Relaxed structures: AuAl2 with Zn on 3 of 7 Au sites

The cell and atoms relaxed within their starting symmetry. The learned potential PET-MAD chose the sites of any additives.

The crystal (Al14Au4Zn3), relaxed in r2SCAN:
{"group": "R3", "cell": {"a": 11.151, "c": 10.333}, "sites": [["Al", "3a", 0, 0, 0.2474], ["Al", "3a", 0, 0, 0.7439], ["Al", "9b", 0.0461, 0.2398, 0.9146], ["Al", "9b", 0.0483, 0.2399, 0.4185], ["Al", "9b", 0.1429, 0.7135, 0.2528], ["Al", "9b", 0.1447, 0.7166, 0.7505], ["Au", "3a", 0, 0, 0.9941], ["Au", "9b", 0.1431, 0.7151, 0.0021], ["Zn", "9b", 0.0468, 0.2375, 0.6665]]}
